Relaxed structures from a DFT study of one added water molecule (whole or as two hydroxyls) in amorphous Ga-Zn oxide (Ga:Zn = 5:1)

They can include metastable forms and reference structures, such as a clean host or a free molecule. Learned potentials proposed many of the starting structures, and made any amorphous part.

A periodic cell (Ga60H2O103Zn12), relaxed in r2SCAN:
177
Lattice="12.78 0 0 0 12.78 0 0 0 12.78" pbc="T T T"
Zn 9.479 3.918 0.171
O 12.139 5.488 0.295
Ga 9.957 8.717 0.258
O 6.814 5.191 0.449
Ga 1.034 6.269 0.403
O 1.806 4.578 0.451
Ga 7.2 9.242 0.634
O 10.767 10.417 0.621
O 5.067 2.229 0.684
O 8.354 7.775 0.706
O 8.287 2.423 0.753
O 2.234 12.717 0.816
O 11.012 2.745 0.86
Ga 0.101 3.54 0.892
O 0.58 9.435 0.864
Zn 4.894 4.227 1.23
Ga 8.132 12.329 1.29
Ga 0.497 0.241 1.407
Zn 4.01 0.693 1.47
Ga 8.004 6.154 1.458
Ga 6.669 2.226 1.597
O 9.586 5.283 1.552
Ga 4.642 7.459 1.604
O 10.901 8.233 1.835
O 7.825 10.592 1.813
H 2.296 11.376 1.751
O 9.585 0.259 2.135
O 1.331 6.915 2.083
O 6.182 8.357 2.061
O 6.843 0.517 2.221
O 0.749 1.969 2.164
Ga 9.723 2.138 2.183
O 4.398 5.803 2.229
Zn 10.945 6.387 2.277
Ga 1.629 8.982 2.275
Ga 11.712 9.933 2.259
O 3.441 8.602 2.398
O 2.176 10.847 2.571
O 12.345 11.922 2.556
O 12.675 4.432 2.651
O 6.029 3.441 2.811
O 4.541 12.117 2.889
O 3.73 1.943 3.123
O 7.307 6.175 3.181
Ga 1.389 5.502 3.268
O 8.69 3.253 3.383
O 0.255 9.161 3.518
Ga 8.571 10.396 3.481
O 10.362 10.632 3.504
Ga 10.851 12.513 3.518
O 10.995 1.727 3.595
Ga 2.012 1.894 3.623
Ga 12.25 3.016 3.833
Ga 6.76 7.897 3.822
Ga 6.028 12.688 3.793
Ga 7.127 4.489 3.9
O 2.725 4.414 3.953
Ga 3.096 11.717 3.987
O 8.447 8.678 4.098
Zn 4.246 5.679 4.156
Ga 3.802 8.818 4.213
O 10.719 6.583 4.275
Ga 4.825 2.74 4.399
O 7.458 11.606 4.42
O 1.834 0.235 4.508
O 5.525 9.276 4.569
O 6.225 1.485 4.827
O 3.277 7.191 4.848
O 0.951 2.727 4.871
Ga 9.434 3.507 5.028
O 5.476 4.426 5.021
O 0.786 5.672 5.023
O 2.754 10.131 4.965
Ga 9.868 7.986 5.09
Ga 0.924 9.705 5.136
O 11.2 3.9 5.198
Ga 11.799 5.625 5.38
O 10.424 12.456 5.388
O 8.164 4.773 5.502
O 6.339 7.193 5.537
O 4.419 12.345 5.487
Ga 1.957 4.188 5.717
O 3.636 2.522 5.939
O 0.115 11.154 5.851
O 11.197 8.9 5.996
H 4.802 11.582 5.987
Ga 0.816 0.031 6.111
O 9.019 2.105 6.123
Ga 7.552 11.377 6.238
O 1.135 8.242 6.287
Ga 7.223 1.616 6.422
Ga 5.663 8.789 6.442
Zn 10.957 10.83 6.392
Ga 7.512 6.166 6.516
Ga 10.449 1.014 6.602
O 8.948 7.372 6.633
O 8.925 10.27 6.598
Ga 3.79 0.89 6.744
Ga 2.676 7.122 6.671
O 12.321 1.274 6.842
O 3.159 5.29 6.861
O 5.944 10.636 6.875
Zn 5.027 4.399 7.009
O 11.762 6.227 7.121
Ga 12.327 7.988 7.14
O 4.026 8.368 7.189
O 7.233 0.019 7.317
O 2.192 0.097 7.322
O 6.318 2.821 7.361
O 1.081 4.026 7.368
Ga 8.535 8.853 7.697
O 6.337 5.745 7.883
O 6.764 8.458 8.025
Ga 0.03 2.635 8.059
O 4.527 0.3 8.349
O 9.888 0.883 8.35
O 11.727 11.368 8.287
O 11.189 3.533 8.476
Ga 5.78 11.678 8.476
Ga 2.596 3.943 8.626
Ga 11.181 5.349 8.629
O 2.089 7.463 8.651
O 1.855 10.304 8.683
Ga 3.299 9.054 8.771
O 4.435 3.758 8.881
O 12.16 8.544 8.859
Ga 2.862 11.985 8.894
Ga 5.959 7.146 9.042
O 1.555 2.389 9.088
O 9.657 6.327 9.089
Ga 0.094 10.236 9.137
Ga 6.185 3.03 9.167
O 4.275 10.691 9.222
Zn 9.595 2.615 9.279
O 9.206 9.38 9.288
O 7.975 3.757 9.427
Ga 11.054 12.69 9.353
Zn 10.501 8.091 9.807
O 4.561 8.044 9.898
O 12.265 5.901 10.049
Ga 1.259 6.539 9.966
O 6.972 11.398 9.952
O 12.213 1.102 10.121
Ga 8.416 5.386 10.106
O 2.189 4.966 10.165
O 2.038 12.605 10.421
O 6.852 6.378 10.518
Ga 8.65 10.662 10.506
O 6.341 1.907 10.596
Ga 1.33 1.543 10.714
O 10.201 11.729 10.726
O 12.754 10.321 11.021
O 9.774 2.051 11.146
O 9.67 5.031 11.421
O 2.893 2.316 11.467
Ga 4.495 8.934 11.53
Zn 7.97 1.596 11.604
Zn 4.702 1.728 11.567
Ga 11.191 6.03 11.627
Ga 6.161 11.693 11.64
Ga 2.78 4.104 11.713
O 1.315 7.362 11.684
O 10.845 7.823 11.662
O 2.89 9.815 11.743
Ga 11.436 1.723 11.859
Ga 5.75 5.914 11.949
O 0.261 2.658 11.993
O 4.496 4.614 12.046
Ga 1.148 9.226 11.961
O 8.538 9.733 12.05
Ga 11.481 11.319 12.037
Zn 2.875 11.82 11.972
O 4.663 12.573 12.068
O 5.836 9.953 12.292
O 7.674 12.539 12.322
O 4.761 7.406 12.545
O 12.119 0.139 12.686

A periodic cell (Ga60H2O103Zn12), relaxed in HSE06:
177
Lattice="12.78 0 0 0 12.78 0 0 0 12.78" pbc="T T T"
Zn 9.484 3.93 0.188
O 12.146 5.465 0.262
Ga 9.957 8.72 0.254
O 1.798 4.577 0.444
O 6.808 5.208 0.445
Ga 1.024 6.265 0.399
Ga 7.2 9.251 0.639
O 10.78 10.409 0.608
O 5.069 2.226 0.692
O 8.352 7.791 0.718
O 8.283 2.427 0.754
O 2.231 12.719 0.828
O 11.004 2.745 0.863
Ga 0.089 3.549 0.882
O 0.592 9.442 0.858
Zn 4.907 4.236 1.234
Ga 8.134 12.332 1.289
Ga 0.494 0.245 1.417
Zn 3.994 0.716 1.495
O 9.573 5.308 1.55
Ga 7.988 6.169 1.455
Ga 6.67 2.222 1.599
Ga 4.643 7.465 1.6
O 10.903 8.248 1.828
O 7.824 10.599 1.815
H 2.296 11.398 1.764
O 9.581 0.261 2.137
O 1.324 6.912 2.073
O 6.18 8.361 2.064
O 6.851 0.518 2.223
O 0.746 1.96 2.187
Ga 9.72 2.134 2.184
O 4.413 5.816 2.23
Zn 10.893 6.422 2.312
Ga 1.631 8.999 2.269
Ga 11.71 9.943 2.256
O 3.435 8.602 2.388
O 12.672 4.421 2.639
O 2.194 10.858 2.574
O 12.343 11.921 2.56
O 6.038 3.436 2.809
O 4.542 12.141 2.909
O 3.719 1.963 3.136
O 7.302 6.179 3.178
Ga 1.366 5.501 3.253
O 8.692 3.255 3.376
O 0.263 9.176 3.511
Ga 8.571 10.395 3.478
O 10.355 10.641 3.49
Ga 10.851 12.515 3.515
O 10.994 1.726 3.59
Ga 2.008 1.901 3.644
Ga 12.252 3.011 3.821
Ga 6.762 7.901 3.822
Ga 6.044 12.687 3.791
O 2.703 4.431 3.944
Ga 7.12 4.494 3.894
Ga 3.1 11.726 3.999
O 8.446 8.683 4.105
Zn 4.23 5.675 4.155
Ga 3.807 8.827 4.196
O 10.698 6.596 4.296
Ga 4.833 2.726 4.412
O 7.459 11.597 4.423
O 1.84 0.242 4.528
O 5.525 9.27 4.569
O 6.23 1.473 4.831
O 3.287 7.21 4.838
O 0.947 2.75 4.873
Ga 9.424 3.503 5.021
O 5.472 4.418 5.008
O 0.761 5.677 5.005
O 2.755 10.13 4.951
Ga 9.851 7.993 5.116
Ga 0.933 9.703 5.132
O 11.187 3.904 5.175
Ga 11.781 5.622 5.376
O 10.444 12.454 5.389
O 8.158 4.772 5.493
O 6.346 7.2 5.534
O 4.415 12.331 5.503
Ga 1.946 4.228 5.707
O 3.659 2.501 5.945
O 0.132 11.146 5.864
O 11.191 8.896 6.002
H 4.805 11.575 5.996
Ga 0.826 0.02 6.127
O 9.023 2.096 6.111
Ga 7.552 11.369 6.239
O 1.135 8.24 6.283
Ga 7.228 1.609 6.424
Ga 5.657 8.785 6.438
Zn 10.967 10.828 6.399
Ga 7.5 6.16 6.51
Ga 10.457 1.013 6.595
O 8.932 7.368 6.647
O 8.917 10.261 6.606
Ga 3.796 0.875 6.75
Ga 2.686 7.135 6.653
O 12.329 1.276 6.834
O 3.159 5.314 6.813
O 5.951 10.629 6.879
Zn 5.009 4.39 6.998
O 11.762 6.226 7.115
Ga 12.33 7.985 7.134
O 4.022 8.376 7.188
O 7.241 0.012 7.309
O 2.197 0.096 7.337
O 6.331 2.818 7.36
O 1.12 4.019 7.372
Ga 8.518 8.852 7.704
O 6.323 5.747 7.873
Ga 0.035 2.648 8.028
O 6.753 8.449 8.022
O 4.533 0.28 8.348
O 9.911 0.889 8.343
O 11.732 11.37 8.293
O 11.208 3.542 8.469
Ga 5.778 11.66 8.48
Ga 11.192 5.355 8.627
Ga 2.591 3.906 8.653
O 2.092 7.467 8.657
O 1.857 10.303 8.696
O 12.153 8.554 8.843
Ga 3.297 9.049 8.77
O 4.426 3.739 8.859
Ga 2.868 11.978 8.903
Ga 5.957 7.14 9.039
O 1.518 2.386 9.099
O 9.669 6.315 9.099
Ga 0.097 10.235 9.138
Ga 6.194 3.034 9.157
O 4.274 10.68 9.22
Zn 9.614 2.618 9.283
O 9.189 9.364 9.294
O 7.985 3.76 9.414
Ga 11.052 12.685 9.356
Zn 10.505 8.089 9.803
O 4.566 8.042 9.898
O 12.272 5.91 10.041
Ga 1.271 6.535 9.968
O 6.976 11.392 9.953
Ga 8.421 5.379 10.107
O 12.213 1.061 10.16
O 2.192 4.961 10.167
O 2.053 12.608 10.428
O 6.845 6.357 10.508
Ga 8.651 10.651 10.507
O 6.342 1.939 10.6
Ga 1.322 1.532 10.72
O 10.204 11.71 10.718
O 12.76 10.314 11.02
O 9.781 2.034 11.142
O 2.894 2.324 11.441
O 9.669 5.022 11.42
Ga 4.499 8.935 11.525
Zn 7.971 1.599 11.607
Zn 4.704 1.723 11.573
Ga 11.188 6.024 11.615
Ga 6.17 11.688 11.639
Ga 2.78 4.103 11.72
O 1.31 7.36 11.684
O 10.825 7.808 11.66
O 2.896 9.81 11.746
Ga 11.434 1.705 11.87
Ga 5.745 5.917 11.945
O 0.261 2.631 12.011
Ga 1.157 9.223 11.96
Ga 11.489 11.317 12.03
Zn 2.887 11.822 11.983
O 4.674 12.568 12.046
O 4.488 4.626 12.053
O 8.537 9.737 12.056
O 5.842 9.95 12.286
O 7.671 12.541 12.327
O 4.772 7.414 12.544
O 12.106 0.129 12.71

A periodic cell (Ga60H2O103Zn12), relaxed in r2SCAN:
177
Lattice="12.78 0 0 0 12.78 0 0 0 12.78" pbc="T T T"
Zn 9.441 3.884 0.144
Ga 9.947 8.672 0.232
O 12.136 5.437 0.251
Ga 1.024 6.215 0.347
O 6.807 5.187 0.433
O 1.794 4.534 0.474
Ga 7.201 9.25 0.628
O 10.787 10.357 0.607
O 5.041 2.216 0.68
O 8.345 7.772 0.711
O 8.267 2.393 0.773
O 2.208 12.649 0.808
O 10.991 2.728 0.854
Ga 0.067 3.522 0.886
O 0.611 9.402 0.877
Zn 4.909 4.263 1.246
Ga 0.471 0.323 1.331
Ga 8.069 12.348 1.345
Ga 7.999 6.143 1.442
Zn 4.088 0.596 1.459
O 9.577 5.262 1.509
Ga 6.636 2.2 1.607
Ga 4.621 7.509 1.58
O 10.925 8.154 1.798
O 7.848 10.582 1.809
H 2.249 11.527 1.787
O 1.337 6.842 2.046
O 6.169 8.376 2.05
O 0.78 1.999 2.126
O 9.565 0.25 2.162
Ga 9.712 2.133 2.197
O 4.378 5.862 2.219
Ga 11.682 9.843 2.233
O 6.761 0.502 2.266
Zn 10.939 6.312 2.288
Ga 1.578 8.747 2.262
O 3.417 8.742 2.299
O 12.641 4.434 2.648
O 2.032 10.988 2.632
O 12.427 11.94 2.551
O 6.033 3.478 2.769
H 1.097 11.296 2.826
O 4.526 11.984 2.833
O 3.777 1.864 3.137
Ga 1.409 5.425 3.244
O 7.323 6.183 3.167
O 8.722 3.275 3.393
O 0.282 9.177 3.505
Ga 8.581 10.408 3.488
O 10.394 10.622 3.462
Ga 10.877 12.502 3.501
O 11.033 1.712 3.568
Ga 2.045 1.913 3.593
Ga 6.775 7.904 3.805
Ga 12.256 3.017 3.854
O 2.774 4.367 3.873
Ga 7.136 4.495 3.892
Ga 5.928 12.67 3.903
O 8.476 8.674 4.078
Ga 3.845 8.931 4.127
Zn 4.249 5.718 4.167
Ga 3.224 11.84 4.154
O 10.748 6.569 4.272
Ga 4.854 2.75 4.384
O 7.478 11.625 4.407
O 1.793 0.251 4.468
O 5.566 9.304 4.541
O 3.253 7.296 4.692
O 6.323 1.583 4.772
O 0.984 2.747 4.85
O 2.772 10.183 4.941
Ga 9.446 3.544 5.047
O 5.497 4.447 4.984
O 0.844 5.646 5
Ga 9.882 7.97 5.087
Ga 0.964 9.714 5.142
O 11.225 3.902 5.214
Ga 11.859 5.625 5.363
O 10.445 12.449 5.365
O 4.535 12.508 5.353
O 8.171 4.798 5.499
O 6.33 7.202 5.514
Ga 2.09 4.146 5.7
O 0.123 11.164 5.814
O 3.647 2.573 5.934
O 11.232 8.882 5.969
Ga 0.833 0.041 6.092
O 9.051 2.137 6.141
Ga 7.584 11.395 6.22
O 1.151 8.242 6.261
Ga 7.242 1.637 6.395
Ga 5.672 8.813 6.421
Zn 10.973 10.815 6.382
Ga 7.497 6.186 6.512
Ga 2.709 7.149 6.537
Ga 10.457 1.008 6.578
O 3.262 5.376 6.629
O 8.954 7.376 6.62
O 8.972 10.278 6.574
Ga 3.882 0.864 6.664
O 12.334 1.288 6.797
O 6.098 10.566 6.94
Zn 5.01 4.39 6.982
O 11.812 6.213 7.11
Ga 12.352 7.983 7.136
O 4.02 8.384 7.134
O 7.268 0.044 7.29
O 2.249 0.089 7.253
O 6.288 2.804 7.345
O 1.235 4.014 7.378
Ga 8.516 8.873 7.666
O 6.331 5.7 7.867
Ga 0.05 2.676 7.96
O 6.781 8.366 8
O 4.546 0.297 8.326
O 9.918 0.873 8.332
O 11.746 11.354 8.271
O 11.216 3.53 8.436
Ga 5.781 11.661 8.427
Ga 11.185 5.347 8.605
O 2.091 7.444 8.626
O 1.854 10.297 8.639
Ga 2.596 3.785 8.745
Ga 3.29 9.033 8.73
Ga 2.884 11.982 8.84
O 4.421 3.745 8.874
O 12.157 8.54 8.85
Ga 5.948 7.099 9.023
O 1.472 2.312 9.086
Ga 6.187 3.001 9.146
O 9.657 6.304 9.069
Ga 0.109 10.226 9.136
O 4.275 10.672 9.19
Zn 9.604 2.596 9.251
O 9.191 9.371 9.267
Ga 11.044 12.65 9.344
O 7.981 3.728 9.388
Zn 10.486 8.081 9.777
Ga 1.276 6.509 9.933
O 4.559 8.023 9.864
O 6.964 11.41 9.95
O 12.271 5.882 10.027
Ga 8.407 5.357 10.076
O 12.187 1.008 10.191
O 2.164 4.914 10.196
O 2.048 12.572 10.386
O 6.84 6.336 10.502
Ga 8.623 10.637 10.489
O 6.327 1.91 10.599
Ga 1.285 1.478 10.714
O 10.18 11.697 10.714
O 12.76 10.307 11.026
O 9.746 2.06 11.135
O 2.878 2.293 11.397
O 9.655 5.002 11.397
Ga 4.505 8.928 11.485
Zn 7.951 1.577 11.61
Zn 4.691 1.715 11.573
Ga 11.177 5.998 11.593
O 10.833 7.79 11.632
Ga 6.155 11.694 11.634
Ga 2.775 4.063 11.748
O 1.315 7.336 11.666
O 2.889 9.791 11.709
Ga 11.395 1.7 11.857
Ga 5.737 5.907 11.941
Zn 2.875 11.787 11.937
O 0.253 2.59 12.014
Ga 1.155 9.203 11.958
O 8.538 9.711 12.037
Ga 11.458 11.291 12.021
O 4.477 4.611 12.067
O 4.65 12.559 12.098
O 5.835 9.947 12.27
O 7.647 12.541 12.357
O 4.759 7.411 12.522
O 12.029 0.117 12.719

A periodic cell (Ga60H2O103Zn12), relaxed in HSE06:
177
Lattice="12.78 0 0 0 12.78 0 0 0 12.78" pbc="T T T"
Zn 9.452 3.898 0.167
O 12.138 5.413 0.224
Ga 9.949 8.677 0.23
Ga 1.011 6.201 0.343
O 6.799 5.209 0.432
O 1.786 4.527 0.464
Ga 7.202 9.261 0.633
O 10.805 10.35 0.591
O 5.048 2.213 0.687
O 8.346 7.791 0.728
O 8.264 2.398 0.774
O 2.206 12.653 0.804
O 10.985 2.725 0.854
Ga 0.063 3.513 0.881
O 0.627 9.399 0.879
Zn 4.92 4.273 1.249
Ga 0.471 0.317 1.331
Ga 8.066 12.353 1.348
Ga 7.982 6.161 1.441
Zn 4.076 0.612 1.47
O 9.562 5.288 1.515
Ga 6.638 2.199 1.613
Ga 4.622 7.514 1.578
O 10.932 8.173 1.794
O 7.847 10.59 1.812
H 2.252 11.54 1.795
O 1.325 6.825 2.041
O 0.779 1.985 2.133
O 6.166 8.382 2.053
O 9.56 0.252 2.164
Ga 9.71 2.129 2.197
O 4.385 5.873 2.22
Ga 11.687 9.861 2.228
O 6.769 0.506 2.276
Zn 10.884 6.354 2.322
Ga 1.568 8.717 2.261
O 3.405 8.732 2.297
O 12.425 11.936 2.55
O 12.643 4.413 2.637
O 2.04 11.009 2.636
O 6.04 3.477 2.768
H 1.106 11.297 2.826
O 4.527 12.003 2.84
O 3.767 1.878 3.147
Ga 1.388 5.409 3.237
O 7.315 6.189 3.166
O 8.722 3.276 3.386
O 10.388 10.63 3.448
O 0.293 9.188 3.501
Ga 8.581 10.409 3.486
Ga 10.876 12.504 3.496
O 11.034 1.709 3.561
Ga 2.037 1.912 3.601
Ga 12.251 3.014 3.849
Ga 6.776 7.912 3.807
O 2.76 4.375 3.872
Ga 7.127 4.503 3.888
Ga 5.932 12.67 3.907
O 8.475 8.681 4.086
Ga 3.845 8.939 4.115
Zn 4.232 5.715 4.165
Ga 3.226 11.85 4.157
O 10.734 6.582 4.294
Ga 4.854 2.742 4.394
O 7.476 11.616 4.411
O 1.798 0.257 4.484
O 5.56 9.298 4.543
O 3.258 7.311 4.688
O 6.32 1.577 4.777
O 0.979 2.759 4.843
O 2.775 10.188 4.927
Ga 9.433 3.54 5.04
O 5.491 4.442 4.975
O 0.824 5.641 4.987
Ga 9.868 7.979 5.112
Ga 0.974 9.714 5.14
O 11.209 3.909 5.194
Ga 11.845 5.623 5.363
O 10.465 12.449 5.364
O 4.536 12.507 5.353
O 8.164 4.8 5.489
O 6.336 7.212 5.512
Ga 2.083 4.161 5.693
O 0.139 11.156 5.826
O 3.656 2.563 5.937
O 11.228 8.88 5.976
Ga 0.839 0.034 6.103
O 9.054 2.129 6.127
Ga 7.585 11.388 6.221
O 1.151 8.242 6.258
Ga 7.245 1.631 6.395
Ga 5.664 8.811 6.419
Zn 10.981 10.814 6.388
Ga 7.487 6.184 6.507
Ga 2.716 7.16 6.521
Ga 10.465 1.01 6.57
O 3.257 5.39 6.602
O 8.941 7.375 6.633
O 8.967 10.271 6.581
Ga 3.884 0.855 6.664
O 12.342 1.291 6.79
O 6.109 10.557 6.948
Zn 4.999 4.383 6.978
O 11.812 6.216 7.106
Ga 12.354 7.983 7.132
O 4.014 8.39 7.134
O 7.276 0.039 7.28
O 2.252 0.09 7.261
O 6.302 2.801 7.347
O 1.261 4 7.377
Ga 8.5 8.875 7.672
Ga 0.056 2.682 7.944
O 6.321 5.705 7.857
O 6.771 8.359 7.997
O 4.55 0.278 8.316
O 9.939 0.88 8.324
O 11.751 11.355 8.279
O 11.232 3.539 8.43
Ga 5.779 11.645 8.431
Ga 11.197 5.352 8.605
O 2.09 7.452 8.64
O 1.856 10.298 8.648
Ga 3.288 9.03 8.731
Ga 2.595 3.766 8.762
O 12.15 8.551 8.837
Ga 2.889 11.977 8.841
O 4.418 3.731 8.86
Ga 5.949 7.096 9.022
O 1.448 2.319 9.096
Ga 6.196 3.005 9.14
O 9.67 6.292 9.081
Ga 0.113 10.224 9.138
O 4.273 10.664 9.186
Zn 9.62 2.601 9.253
O 9.172 9.355 9.274
Ga 11.043 12.649 9.343
O 7.99 3.732 9.38
Zn 10.488 8.08 9.775
Ga 1.286 6.508 9.942
O 4.566 8.023 9.864
O 12.278 5.89 10.024
O 6.966 11.405 9.953
Ga 8.413 5.351 10.079
O 12.192 0.975 10.214
O 2.17 4.913 10.197
O 2.065 12.578 10.385
O 6.834 6.318 10.494
Ga 8.623 10.629 10.491
O 6.332 1.935 10.601
Ga 1.286 1.472 10.716
O 10.184 11.68 10.703
O 12.769 10.299 11.027
O 9.756 2.04 11.127
O 2.884 2.303 11.373
O 9.653 4.995 11.4
Ga 4.509 8.929 11.482
Zn 7.956 1.58 11.614
Zn 4.697 1.713 11.579
Ga 11.174 5.992 11.584
O 10.813 7.777 11.632
Ga 6.163 11.691 11.636
Ga 2.777 4.063 11.749
O 1.311 7.331 11.674
O 2.894 9.785 11.709
Ga 11.396 1.683 11.862
Ga 5.73 5.912 11.936
Zn 2.886 11.787 11.939
O 0.256 2.56 12.029
Ga 1.164 9.199 11.963
O 8.538 9.717 12.043
Ga 11.464 11.29 12.009
O 4.47 4.624 12.075
O 4.66 12.556 12.084
O 5.842 9.944 12.264
O 7.643 12.543 12.365
O 4.767 7.418 12.522
O 12.018 0.107 12.732
